Relaxed surfaces of PdF2 (I4/m)

Miller indices refer to the conventional cell with roughly a = 11.1 Å, c = 3.3 Å. A slab's termination, or an adsorbate's site, needn't be the most stable one. Unless it was free, the lattice is the bulk crystal's, which may come from another functional.

A (211) slab (64 F and 32 Pd atoms), relaxed in r2SCAN with the first 38 atoms held:
96
Lattice="11.6923 0 0 1.9182 12.9101 0 0 0 24.8084" pbc="T T F"
Pd 5.008 3.302 10.274
Pd 11.814 9.757 10.274
Pd 11.54 5.861 10.586
Pd 6.653 12.317 10.586
Pd 8.875 3.783 10.681
Pd 3.988 10.238 10.681
Pd 3.715 6.342 10.992
Pd 10.52 12.798 10.992
F 5.177 1.422 11.293
F 6.828 3.934 11.3
F 9.479 5.78 11.343
F 11.983 7.878 11.293
F 1.941 10.389 11.3
F 4.592 12.235 11.343
F 4.143 4.412 11.951
F 10.948 10.867 11.951
F 10.426 0.372 12.1
F 5.539 6.827 12.1
F 11.896 5.459 12.708
F 7.008 11.914 12.708
F 7.742 0.85 12.751
F 9.392 3.362 12.758
F 2.855 7.305 12.751
F 4.505 9.817 12.758
Pd 5.968 4.897 13.058
Pd 12.773 11.352 13.058
Pd 5.694 1.001 13.37
Pd 12.5 7.456 13.37
Pd 9.834 5.378 13.465
Pd 4.947 11.833 13.465
Pd 9.561 1.482 13.777
Pd 4.674 7.937 13.777
F 3.633 0.92 14.127
F 6.137 3.017 14.077
F 7.787 5.529 14.084
F 10.438 7.375 14.127
F 12.942 9.472 14.077
F 2.9 11.984 14.084
F 3.633 6.397 6.995
F 10.438 12.852 6.995
F 1.394 4.283 7.095
F 8.199 10.738 7.095
F 6.774 1.775 7.402
F 10.776 2.136 7.355
F 1.887 8.229 7.402
F 5.889 8.591 7.355
Pd 8.765 1.87 7.569
Pd 3.878 8.325 7.569
Pd 11.118 4.112 7.783
Pd 6.231 10.568 7.783
Pd 3.114 4.726 8.024
Pd 9.92 11.181 8.024
Pd 4.923 1.982 8.099
Pd 11.728 8.437 8.099
F 9.024 3.811 8.219
F 4.137 10.266 8.219
F 11.239 6.077 8.362
F 6.352 12.532 8.362
F 3.16 2.857 8.883
F 9.966 9.312 8.883
F 4.676 5.164 9.206
F 11.481 11.619 9.206
F 8.433 1.802 10.132
F 1.893 5.774 10.091
F 3.545 8.257 10.132
F 8.698 12.229 10.091
F 10.94 3.852 10.17
F 6.053 10.307 10.17
F 5.082 6.007 14.72
F 11.888 12.463 14.72
F 11.403 1.873 14.767
F 6.516 8.328 14.767
F 6.206 0.754 15.571
F 8.671 2.494 15.604
F 10.263 4.982 15.616
F 1.319 7.209 15.571
F 3.784 8.949 15.604
F 5.376 11.437 15.616
Pd 0.107 0.042 15.87
Pd 6.912 6.497 15.87
Pd 3.986 0.605 16.237
Pd 6.705 2.6 16.248
Pd 10.791 7.06 16.237
Pd 1.819 9.055 16.248
Pd 10.431 3.162 16.506
Pd 5.544 9.617 16.506
F 1.977 0.604 16.662
F 8.782 7.059 16.662
F 4.826 2.509 16.831
F 7.045 4.451 16.801
F 11.632 8.964 16.831
F 2.158 10.906 16.801
F 10.693 1.36 17.252
F 5.806 7.815 17.252
F 11.949 3.843 17.354
F 7.061 10.299 17.354

A (001) slab (64 F and 32 Pd atoms, net moment 5.4 μB), relaxed in r2SCAN with the first 36 atoms held:
96
Lattice="11.2024 0 0 0 11.2024 0 0 0 27.675" pbc="T T F"
F 7.3 0.477 12.163
Pd 3.726 1.66 12.163
F 7.391 3.279 12.163
Pd 9.542 3.726 12.163
F 3.279 3.811 12.163
F 0.477 3.902 12.163
F 10.725 7.3 12.163
F 7.923 7.391 12.163
Pd 1.66 7.477 12.163
F 3.811 7.923 12.163
Pd 7.477 9.542 12.163
F 3.902 10.725 12.163
F 5.124 1.699 13.838
F 2.322 1.79 13.838
Pd 7.261 1.875 13.838
F 9.412 2.322 13.838
Pd 1.875 3.941 13.838
F 9.503 5.124 13.838
F 1.699 6.078 13.838
Pd 9.327 7.261 13.838
F 1.79 8.88 13.838
Pd 3.941 9.327 13.838
F 8.88 9.412 13.838
F 6.078 9.503 13.838
F 7.3 0.477 15.512
Pd 3.726 1.66 15.512
F 7.391 3.279 15.512
Pd 9.542 3.726 15.512
F 3.279 3.811 15.512
F 0.477 3.902 15.512
F 10.725 7.3 15.512
F 7.923 7.391 15.512
Pd 1.66 7.477 15.512
F 3.811 7.923 15.512
Pd 7.477 9.542 15.512
F 3.902 10.725 15.512
F 9.736 4.266 7.094
F 8.231 8.157 7.086
Pd 9.073 6.24 7.37
F 4.843 1.417 7.54
F 6.789 10.581 7.46
Pd 6.793 1.311 7.936
F 8.744 1.483 8
Pd 7.14 8.919 8.545
F 6.868 3.121 8.672
Pd 9.803 3.109 8.692
F 10.626 7.147 8.783
Pd 3.448 1.539 8.937
F 3.251 3.499 8.897
Pd 1.489 7.5 8.949
F 3.499 7.896 8.905
F 3.535 10.789 8.944
F 0.19 4.175 9.18
F 7.523 7.173 9.351
F 6.126 9.525 10.23
Pd 3.902 9.338 10.442
F 2.182 1.683 10.497
Pd 7.243 1.936 10.495
F 9.517 2.237 10.486
Pd 1.838 3.907 10.488
F 1.74 6.049 10.492
F 1.694 8.922 10.529
F 9.322 5.172 10.617
Pd 9.277 7.218 10.552
F 5.202 1.708 10.669
F 9.004 9.268 10.673
F 2.198 1.935 17.002
F 6.001 9.494 17.006
F 9.508 2.28 17.146
Pd 1.926 3.985 17.123
F 1.88 6.03 17.058
Pd 7.301 1.864 17.233
F 9.463 5.154 17.183
Pd 9.364 7.296 17.187
F 1.685 8.965 17.189
Pd 3.96 9.267 17.18
F 9.021 9.519 17.178
F 5.076 1.678 17.445
F 3.68 4.029 18.324
F 11.013 7.027 18.495
F 7.667 0.413 18.731
Pd 9.714 3.703 18.726
Pd 7.754 9.664 18.738
F 7.704 3.306 18.77
F 7.951 7.704 18.778
F 0.576 4.055 18.892
Pd 1.399 8.093 18.983
F 4.335 8.081 19.003
Pd 4.062 2.284 19.13
F 2.458 9.72 19.675
Pd 4.409 9.892 19.739
F 6.359 9.786 20.135
F 4.414 0.621 20.215
Pd 2.13 4.963 20.305
F 2.971 3.045 20.589
F 1.466 6.937 20.581

A (211) slab (64 F and 32 Pd atoms), relaxed in r2SCAN with the first 40 atoms held:
96
Lattice="11.6923 0 0 1.9182 12.9101 0 0 0 25.2667" pbc="T T F"
F 7.474 0.172 10.582
F 0.937 4.116 10.575
F 2.587 6.627 10.582
F 7.742 10.571 10.575
Pd 4.049 1.707 10.882
Pd 10.855 8.162 10.882
Pd 10.581 4.267 11.194
Pd 5.694 10.722 11.194
Pd 7.916 2.188 11.289
Pd 3.029 8.643 11.289
Pd 2.756 4.748 11.6
Pd 9.561 11.203 11.6
F 5.868 2.34 11.907
F 11.024 6.283 11.901
F 12.674 8.795 11.907
F 6.137 12.738 11.901
F 8.52 4.185 11.951
F 3.633 10.64 11.951
F 3.184 2.817 12.559
F 9.989 9.272 12.559
F 4.58 5.232 12.708
F 11.386 11.688 12.708
F 10.936 3.865 13.316
F 6.049 10.32 13.316
F 8.433 1.767 13.366
F 1.896 5.71 13.359
F 3.546 8.222 13.366
F 8.701 12.165 13.359
Pd 5.008 3.302 13.666
Pd 11.814 9.757 13.666
Pd 11.54 5.861 13.978
Pd 6.653 12.317 13.978
Pd 8.875 3.783 14.073
Pd 3.988 10.238 14.073
Pd 3.715 6.342 14.384
Pd 10.52 12.798 14.384
F 5.177 1.422 14.685
F 6.828 3.934 14.692
F 11.983 7.878 14.685
F 1.941 10.389 14.692
F 2.709 1.894 7.331
F 9.514 8.349 7.331
F 9.088 0.852 7.824
F 11.485 2.592 7.807
F 4.201 7.307 7.824
F 6.598 9.047 7.807
F 1.693 5.098 7.944
F 8.498 11.554 7.944
Pd 3.093 0.102 8.221
Pd 9.899 6.557 8.221
Pd 9.608 2.681 8.375
Pd 4.722 9.136 8.375
Pd 7.07 0.565 8.512
Pd 2.183 7.02 8.512
Pd 1.692 3.141 8.77
Pd 8.498 9.597 8.77
F 10.024 4.582 9.039
F 5.136 11.037 9.039
F 4.97 0.707 9.078
F 7.691 2.647 9.074
F 11.776 7.162 9.078
F 2.804 9.101 9.074
F 2.197 1.163 9.82
F 9.003 7.618 9.82
F 3.564 3.597 9.913
F 10.369 10.052 9.913
F 10 2.244 10.908
F 5.113 8.7 10.908
F 9.457 5.805 14.359
F 4.569 12.26 14.358
F 10.454 0.432 15.447
F 4.201 4.452 15.354
F 5.567 6.887 15.447
F 11.006 10.908 15.354
F 7.681 0.888 16.189
F 9.433 3.468 16.228
F 11.766 5.404 16.193
F 2.794 7.343 16.189
F 4.546 9.923 16.228
F 6.879 11.858 16.193
Pd 6.072 4.908 16.497
Pd 12.877 11.363 16.497
Pd 5.581 1.029 16.755
Pd 12.386 7.485 16.755
Pd 9.848 5.369 16.892
Pd 4.961 11.824 16.892
Pd 9.558 1.493 17.045
Pd 4.671 7.948 17.045
F 6.072 2.951 17.322
F 12.877 9.407 17.322
F 3.564 0.743 17.443
F 10.369 7.198 17.443
F 7.971 5.458 17.459
F 3.084 11.913 17.459
F 5.056 6.156 17.936
F 11.861 12.611 17.936

A (101) slab (64 F and 32 Pd atoms), relaxed in r2SCAN with the first 40 atoms held:
96
Lattice="11.2024 0 0 0 11.6923 0 0 0 27.3872" pbc="T T F"
F 9.412 3.184 11.424
F 3.811 9.03 11.424
F 5.124 2.587 11.603
F 2.322 2.674 11.577
Pd 7.261 2.756 11.552
F 10.725 8.433 11.603
F 7.923 8.52 11.577
Pd 1.66 8.602 11.552
Pd 9.542 5.008 12.627
F 3.279 5.09 12.602
F 0.477 5.177 12.576
Pd 3.941 10.855 12.627
F 8.88 10.936 12.602
F 6.078 11.024 12.576
F 7.391 4.58 12.754
F 1.79 10.426 12.754
Pd 3.726 3.029 13.218
Pd 9.327 8.875 13.218
F 7.3 1.896 13.557
F 1.699 7.742 13.557
F 3.902 0.981 13.83
F 9.503 6.828 13.83
Pd 1.875 5.694 14.169
Pd 7.477 11.54 14.169
F 9.412 4.143 14.633
F 3.811 9.989 14.633
F 5.124 3.546 14.811
F 2.322 3.633 14.785
Pd 7.261 3.715 14.761
F 10.725 9.392 14.811
F 7.923 9.479 14.785
Pd 1.66 9.561 14.761
Pd 3.941 0.121 15.835
F 8.88 0.203 15.811
F 6.078 0.29 15.784
F 3.279 6.049 15.811
Pd 9.542 5.968 15.835
F 0.477 6.137 15.784
F 7.391 5.539 15.963
F 1.79 11.386 15.963
F 7.472 0.423 7.248
F 1.872 6.27 7.249
Pd 2.084 4.303 7.9
Pd 7.685 10.149 7.9
F 9.324 2.582 8.142
F 3.723 8.429 8.142
Pd 7.349 2.109 8.308
F 2.429 2.305 8.283
Pd 1.748 7.956 8.308
F 8.031 8.151 8.283
F 5.403 1.832 8.497
F 11.004 7.678 8.497
F 0.374 4.354 9.226
F 5.975 10.2 9.226
Pd 9.515 4.197 9.317
Pd 3.913 10.044 9.317
F 7.394 3.77 9.5
F 3.445 4.325 9.543
F 1.793 9.617 9.501
F 9.046 10.17 9.543
Pd 3.814 2.171 9.924
Pd 9.415 8.017 9.924
F 9.52 5.839 10.518
F 3.919 11.686 10.519
F 7.306 0.908 10.574
F 1.705 6.754 10.574
Pd 1.863 4.738 11.003
Pd 7.464 10.584 11.003
Pd 3.738 3.986 16.384
Pd 9.34 9.832 16.384
F 3.896 1.97 16.813
F 9.498 7.816 16.813
F 7.284 2.884 16.869
F 1.682 8.73 16.869
Pd 7.389 0.706 17.463
Pd 1.788 6.552 17.463
F 2.157 4.399 17.844
F 7.758 10.245 17.844
F 9.41 4.952 17.887
F 3.808 10.799 17.887
Pd 7.289 4.525 18.07
Pd 1.688 10.372 18.07
F 5.227 4.369 18.161
F 10.828 10.216 18.161
F 5.799 1.046 18.89
F 0.198 6.891 18.89
F 8.773 0.572 19.104
Pd 3.853 0.768 19.08
F 3.172 6.419 19.104
Pd 9.454 6.614 19.08
F 1.878 0.295 19.245
F 7.48 6.14 19.246
Pd 3.518 4.421 19.487
Pd 9.119 10.266 19.487
F 3.73 2.455 20.139
F 9.331 8.3 20.139

A (100) slab (16 F and 8 Pd atoms), relaxed in r2SCAN with the first 10 atoms held:
24
Lattice="3.3488 0 0 0 11.2024 0 0 0 24.5279" pbc="T T F"
Pd 0 3.941 10.389
F 0 8.88 10.474
F 0 6.078 10.565
Pd 1.674 7.477 10.604
F 1.674 3.902 11.787
F 1.674 7.3 12.741
Pd 1.674 3.726 13.924
F 0 5.124 13.963
F 0 2.322 14.054
Pd 0 7.261 14.139
F 0 1.641 7.218
F 1.674 10.728 8.338
F 1.674 7.996 8.431
Pd 0 9.389 8.365
Pd 1.674 1.704 8.484
F 1.674 3.867 8.994
F 0 1.822 9.911
F 0 9.38 14.617
F 1.674 7.336 15.533
Pd 1.674 9.499 16.044
F 1.674 3.206 16.097
F 1.674 0.474 16.19
Pd 0 1.813 16.163
F 0 9.561 17.31

A (210) slab (48 F and 24 Pd atoms, net moment 2.7 μB), relaxed in r2SCAN:
72
Lattice="3.3488 0 0 0 25.0494 0 0 0 31.7665" pbc="T T F"
F 1.674 20.247 7.545
Pd 0 19.716 8.676
F 1.674 24.262 9.116
Pd 0 0.471 9.236
F 1.674 1.718 9.366
F 0 4.18 9.543
F 0 12.27 9.742
F 1.674 18.933 9.838
F 0 21.551 9.764
Pd 1.674 3.544 10.605
Pd 1.674 22.645 10.637
Pd 1.674 11.79 10.903
F 0 16.382 10.944
F 0 23.642 11.43
Pd 1.674 17.656 11.57
F 0 2.899 11.832
F 1.674 13.681 11.898
F 0 11.075 12.112
F 1.674 5.113 12.182
F 1.674 21.217 12.244
F 0 18.799 12.363
Pd 0 14.9 12.578
F 1.674 16.165 13.178
Pd 0 4.441 13.41
F 1.674 8.688 13.526
Pd 0 20.623 13.494
Pd 0 10.021 13.987
F 0 13.743 14.375
F 1.674 3.647 14.567
F 1.674 11.279 14.593
F 0 6.15 14.709
F 1.674 20.152 14.828
F 0 22.385 14.802
Pd 1.674 7.407 15.32
Pd 1.674 13.146 15.644
F 0 8.741 15.768
F 0 1.279 15.998
Pd 1.674 21.923 16.123
Pd 1.674 2.613 16.446
F 1.674 14.917 16.938
F 0 12.684 16.965
F 0 3.87 17.057
F 1.674 6.373 17.2
F 1.674 23.79 17.173
F 0 21.326 17.391
Pd 0 -0.002 17.779
F 1.674 1.332 18.241
Pd 0 14.446 18.273
Pd 0 5.579 18.357
F 1.674 18.904 18.588
Pd 0 20.169 19.188
F 0 16.27 19.403
F 1.674 13.852 19.522
F 1.674 4.907 19.584
F 0 23.994 19.654
F 0 7.121 19.935
F 1.674 21.389 19.868
Pd 1.674 17.413 20.197
F 0 11.427 20.336
F 0 18.687 20.823
Pd 1.674 23.279 20.864
Pd 1.674 12.425 21.13
Pd 1.674 6.475 21.161
F 1.674 16.137 21.929
F 0 13.518 22.002
F 0 22.799 22.024
F 0 5.839 22.223
F 1.674 8.302 22.401
Pd 0 9.548 22.53
F 1.674 10.808 22.65
Pd 0 15.353 23.091
F 1.674 14.823 24.222

A (210) slab (48 F and 24 Pd atoms, net moment 2.5 μB), relaxed in r2SCAN:
72
Lattice="3.3488 0 0 0 25.0494 0 0 0 31.7665" pbc="T T F"
F 1.674 20.153 7.492
Pd 0 19.642 8.632
F 1.674 24.201 9.013
Pd 0 0.409 9.206
F 1.674 1.653 9.404
F 0 4.112 9.544
F 0 21.481 9.708
F 0 12.275 9.76
F 1.674 18.879 9.808
Pd 1.674 3.492 10.62
Pd 1.674 22.604 10.558
Pd 1.674 11.796 10.92
F 0 16.357 10.957
F 0 23.645 11.319
Pd 1.674 17.639 11.564
F 0 2.868 11.86
F 1.674 13.677 11.933
F 0 11.085 12.129
F 1.674 5.085 12.172
F 1.674 21.219 12.201
F 0 18.796 12.336
Pd 0 14.898 12.61
F 1.674 16.171 13.195
Pd 0 4.434 13.41
F 1.674 8.702 13.53
Pd 0 20.629 13.453
Pd 0 10.031 14.004
F 0 13.751 14.412
F 1.674 3.657 14.579
F 1.674 11.285 14.617
F 0 6.157 14.692
F 1.674 20.157 14.787
F 0 22.389 14.768
Pd 1.674 7.407 15.315
Pd 1.674 13.147 15.679
F 0 8.738 15.775
F 0 1.282 15.991
Pd 1.674 21.922 16.088
Pd 1.674 2.613 16.451
F 0 12.68 16.998
F 1.674 14.912 16.979
F 0 3.863 17.075
F 1.674 23.784 17.149
F 1.674 6.362 17.188
F 0 21.319 17.354
Pd 0 25.038 17.763
F 1.674 1.318 18.237
Pd 0 14.44 18.313
Pd 0 5.586 18.357
F 1.674 18.899 18.571
Pd 0 20.171 19.157
F 0 16.273 19.43
F 1.674 4.935 19.595
F 1.674 13.85 19.566
F 0 23.984 19.637
F 1.674 21.392 19.833
F 0 7.152 19.906
Pd 1.674 17.43 20.203
F 0 11.424 20.447
F 0 18.713 20.809
Pd 1.674 23.273 20.846
Pd 1.674 6.527 21.147
Pd 1.674 12.466 21.209
F 1.674 16.19 21.959
F 0 22.795 22.007
F 0 13.589 22.059
F 0 5.908 22.222
F 1.674 8.367 22.362
Pd 0 9.611 22.56
F 1.674 10.868 22.753
Pd 0 15.428 23.134
F 1.674 14.916 24.274

A (310) slab (48 F and 24 Pd atoms, net moment 2.7 μB), relaxed in r2SCAN with the first 40 atoms held:
72
Lattice="3.3488 0 0 0 35.4252 0 0 0 28.7186" pbc="T T F"
Pd 0 10.095 11.799
F 0 13.86 11.807
Pd 1.674 27.807 11.799
F 1.674 31.572 11.807
Pd 0 4.332 12.055
Pd 1.674 22.045 12.055
F 1.674 11.409 12.278
F 0 29.121 12.278
F 0 6.304 12.898
F 1.674 24.016 12.898
Pd 1.674 13.381 13.121
Pd 0 31.093 13.121
F 1.674 3.853 13.369
Pd 1.674 7.618 13.378
F 0 21.566 13.369
Pd 0 25.33 13.378
F 0 8.991 13.698
F 1.674 26.703 13.698
F 1.674 15.28 14.225
F 0 32.993 14.225
F 0 13.06 14.494
F 1.674 30.773 14.494
F 0 1.637 15.021
F 1.674 19.35 15.021
Pd 1.674 3.01 15.341
F 1.674 6.775 15.349
Pd 0 20.722 15.341
F 0 24.487 15.349
Pd 0 14.96 15.598
Pd 1.674 32.672 15.598
F 0 4.324 15.82
F 1.674 22.036 15.82
F 0 16.931 16.441
F 1.674 34.644 16.441
Pd 0 6.296 16.663
Pd 1.674 24.008 16.663
Pd 0 0.533 16.92
F 1.674 14.48 16.912
Pd 1.674 18.245 16.92
F 0 32.193 16.912
F 1.674 29.712 7.399
F 1.674 33.973 8.167
Pd 0 35.241 8.228
F 1.674 1.065 8.347
F 0 3.469 8.281
Pd 0 29.361 8.597
F 0 31.371 9.323
Pd 1.674 2.984 9.423
F 1.674 28.736 9.853
Pd 1.674 32.628 9.954
F 0 33.76 10.556
F 1.674 4.773 10.741
F 0 2.552 10.765
F 0 22.342 10.833
F 1.674 8.753 11.447
F 0 26.431 11.476
F 0 19.622 17.243
F 1.674 1.874 17.272
F 0 23.711 17.886
F 1.674 5.855 17.977
F 0 8.076 17.954
F 0 12.292 18.163
Pd 1.674 13.425 18.765
F 1.674 17.317 18.865
Pd 1.674 7.644 19.295
F 0 14.682 19.396
Pd 0 16.691 20.122
F 0 7.159 20.438
F 1.674 9.563 20.372
Pd 0 10.811 20.491
F 1.674 12.079 20.552
F 1.674 16.34 21.32

A (310) slab (48 F and 24 Pd atoms), relaxed in r2SCAN with the first 40 atoms held:
72
Lattice="3.3488 0 0 0 35.4252 0 0 0 28.7186" pbc="T T F"
Pd 0 10.095 11.799
F 0 13.86 11.807
Pd 1.674 27.807 11.799
F 1.674 31.572 11.807
Pd 0 4.332 12.055
Pd 1.674 22.045 12.055
F 1.674 11.409 12.278
F 0 29.121 12.278
F 0 6.304 12.898
F 1.674 24.016 12.898
Pd 1.674 13.381 13.121
Pd 0 31.093 13.121
F 1.674 3.853 13.369
Pd 1.674 7.618 13.378
F 0 21.566 13.369
Pd 0 25.33 13.378
F 0 8.991 13.698
F 1.674 26.703 13.698
F 1.674 15.28 14.225
F 0 32.993 14.225
F 0 13.06 14.494
F 1.674 30.773 14.494
F 0 1.637 15.021
F 1.674 19.35 15.021
Pd 1.674 3.01 15.341
F 1.674 6.775 15.349
Pd 0 20.722 15.341
F 0 24.487 15.349
Pd 0 14.96 15.598
Pd 1.674 32.672 15.598
F 0 4.324 15.82
F 1.674 22.036 15.82
F 0 16.931 16.441
F 1.674 34.644 16.441
Pd 0 6.296 16.663
Pd 1.674 24.008 16.663
Pd 0 0.533 16.92
F 1.674 14.48 16.912
Pd 1.674 18.245 16.92
F 0 32.193 16.912
F 1.674 29.51 7.297
F 1.674 33.591 7.967
F 0 3.161 8.331
Pd 0 34.931 8.355
Pd 0 29.152 8.509
F 1.674 0.789 8.736
F 0 31.114 9.359
Pd 1.674 2.813 9.548
F 1.674 28.595 9.805
Pd 1.674 32.409 9.85
F 0 33.77 10.208
F 1.674 4.705 10.71
F 0 22.342 10.831
F 0 2.47 10.932
F 1.674 8.753 11.445
F 0 26.432 11.476
F 0 19.621 17.242
F 1.674 1.875 17.273
F 0 8.157 17.786
F 0 23.711 17.888
F 1.674 5.923 18.009
F 0 12.283 18.511
Pd 1.674 13.644 18.869
F 1.674 17.458 18.913
Pd 1.674 7.814 19.171
F 0 14.939 19.36
F 1.674 9.838 19.982
Pd 0 16.9 20.21
F 0 7.466 20.388
Pd 0 11.122 20.363
F 1.674 12.461 20.751
F 1.674 16.543 21.421

A (001) slab (64 F and 32 Pd atoms), relaxed in r2SCAN:
96
Lattice="11.2024 0 0 0 11.2024 0 0 0 26.0006" pbc="T T F"
F 5.172 1.652 7.197
F 2.283 2 7.232
F 9.202 2.283 7.232
F 9.55 5.172 7.197
F 1.652 6.031 7.197
F 2 8.92 7.232
F 8.92 9.202 7.232
F 6.031 9.55 7.197
Pd 7.193 1.89 7.28
Pd 1.89 4.01 7.28
Pd 9.312 7.193 7.28
Pd 4.01 9.312 7.28
F 7.343 0.441 8.838
Pd 3.734 1.695 8.772
Pd 9.507 3.734 8.772
F 0.441 3.859 8.838
F 10.761 7.343 8.838
Pd 1.695 7.468 8.772
Pd 7.468 9.507 8.772
F 3.859 10.761 8.838
F 7.323 3.333 8.857
F 3.333 3.879 8.857
F 7.87 7.323 8.857
F 3.879 7.87 8.857
F 5.129 1.67 10.482
F 2.335 1.811 10.473
Pd 7.258 1.871 10.512
F 9.391 2.335 10.473
Pd 1.871 3.944 10.512
F 9.532 5.129 10.482
F 1.67 6.074 10.482
Pd 9.332 7.258 10.512
F 1.811 8.867 10.473
Pd 3.944 9.332 10.512
F 8.867 9.391 10.473
F 6.074 9.532 10.482
F 7.313 0.472 12.174
Pd 3.727 1.666 12.15
F 7.383 3.281 12.173
Pd 9.537 3.727 12.15
F 3.281 3.82 12.173
F 0.472 3.889 12.174
F 10.731 7.313 12.174
F 7.921 7.383 12.173
Pd 1.666 7.475 12.15
F 3.82 7.921 12.173
Pd 7.475 9.537 12.15
F 3.889 10.731 12.174
F 5.129 1.712 13.826
F 2.32 1.782 13.827
Pd 7.267 1.874 13.85
F 9.421 2.32 13.827
Pd 1.874 3.936 13.85
F 9.49 5.129 13.826
F 1.712 6.073 13.826
Pd 9.329 7.267 13.85
F 1.782 8.883 13.827
Pd 3.936 9.329 13.85
F 8.883 9.421 13.827
F 6.073 9.49 13.826
F 7.271 0.472 15.518
Pd 3.73 1.657 15.488
F 7.413 3.266 15.527
Pd 9.545 3.73 15.488
F 3.266 3.79 15.527
F 0.472 3.931 15.518
F 10.73 7.271 15.518
F 7.937 7.413 15.527
Pd 1.657 7.472 15.488
F 3.79 7.937 15.527
Pd 7.472 9.545 15.488
F 3.931 10.73 15.518
F 2.268 1.722 17.142
F 9.48 2.268 17.142
F 1.722 8.935 17.142
F 8.935 9.48 17.142
F 5.16 1.742 17.163
Pd 7.296 1.867 17.228
Pd 1.867 3.906 17.228
F 9.461 5.16 17.163
F 1.742 6.043 17.163
Pd 9.336 7.296 17.228
Pd 3.906 9.336 17.228
F 6.043 9.461 17.163
Pd 3.71 1.592 18.72
Pd 9.611 3.71 18.72
Pd 1.592 7.492 18.72
Pd 7.492 9.611 18.72
F 7.254 0.429 18.803
F 7.601 3.318 18.768
F 3.318 3.601 18.768
F 0.429 3.948 18.803
F 10.773 7.254 18.803
F 7.884 7.601 18.768
F 3.601 7.884 18.768
F 3.948 10.773 18.803
